Relaxed point defects in AlSbO4 (Pna21)

Each is one defect in a periodic cell, named by the atoms that it adds and removes. Nearby atoms may have rearranged, and its site needn't be the most stable one. Unless it was free, the lattice is the bulk crystal's, which may come from another functional.

One interstitial H atom (Al16HO64Sb16, charge +1), loosely relaxed in r2SCAN+rVV10:
97
Lattice="5.4699 -8.8974 0 5.4699 8.8974 0 5.4699 0 9.8403" pbc="T T T"
H 6.721 -3.533 0.037
O 6.218 -4.391 0.354
O 3.531 -4.345 0.432
O 0.79 -0.094 0.415
O 6.273 -0.129 0.408
O 3.431 0.076 0.373
O 8.9 0.054 0.358
O 6.171 4.368 0.366
O 3.516 4.541 0.409
Sb 7.701 -5.61 1.214
Sb 4.92 1.087 1.182
Sb 10.36 1.103 1.177
Sb 7.631 3.328 1.187
Al 4.924 -3.273 1.328
Al 2.286 -1.102 1.27
Al 7.775 -1.115 1.279
Al 5.049 5.559 1.27
O 3.51 -2.272 2.05
O 9.011 -2.295 2.012
O 6.261 -2.169 2.017
O 6.275 6.739 2.022
O 6.14 -6.526 2.061
O 3.454 2.105 2.133
O 8.896 2.126 2.106
O 6.163 2.3 2.112
O 4.75 -4.365 2.832
O 2.022 -0.065 2.829
O 7.504 -0.084 2.827
O 4.764 4.512 2.822
O 7.42 -4.55 2.86
O 4.685 0.081 2.881
O 10.153 0.104 2.878
O 7.408 4.345 2.884
Sb 8.781 -3.337 3.645
Sb 11.507 -1.112 3.65
Al 5.892 -5.556 3.718
Sb 6.044 -1.122 3.652
Al 3.164 1.092 3.739
Al 8.628 1.109 3.723
Al 5.891 3.323 3.727
Sb 8.752 5.556 3.673
O 7.386 -6.62 4.461
O 4.65 2.151 4.483
O 10.122 2.168 4.468
O 7.385 2.275 4.474
O 4.779 -2.324 4.573
O 10.25 -2.319 4.572
O 7.516 -2.143 4.573
O 7.503 6.762 4.584
O 6.181 -4.531 5.275
O 8.997 -4.357 5.341
O 6.262 -0.109 5.345
O 11.726 -0.104 5.349
O 3.43 0.06 5.293
O 8.906 0.075 5.284
O 6.17 4.363 5.29
O 8.997 4.54 5.352
Sb 7.639 -5.58 6.092
Sb 4.897 1.096 6.1
Sb 10.368 1.119 6.093
Sb 7.637 3.322 6.094
Al 10.515 -3.346 6.183
Al 7.791 -1.115 6.188
Al 13.249 -1.123 6.189
Al 10.547 5.558 6.167
O 9.036 -2.288 6.944
O 6.306 -2.172 6.94
O 11.761 -2.178 6.94
O 9.045 6.612 6.927
O 8.9 -6.777 7.033
O 8.9 2.137 7.037
O 6.169 2.294 7.024
O 11.644 2.296 7.03
O 10.282 4.505 7.728
O 7.431 -4.567 7.797
O 10.257 -4.377 7.761
O 7.515 -0.074 7.751
O 12.993 -0.117 7.771
O 4.69 0.099 7.808
O 10.15 0.105 7.796
O 7.433 4.339 7.803
Sb 11.488 -1.114 8.544
Sb 8.838 5.54 8.521
Al 11.362 -5.61 8.592
Sb 8.771 -3.343 8.558
Sb 6.053 -1.115 8.558
Al 8.638 1.111 8.647
Al 14.101 1.104 8.645
Al 11.388 3.314 8.647
O 10.128 -6.717 9.409
O 10.122 2.158 9.41
O 7.373 2.309 9.41
O 12.861 2.273 9.404
O 10.238 -2.314 9.503
O 12.925 -2.267 9.499
O 7.513 -2.14 9.496
O 10.248 6.58 9.488
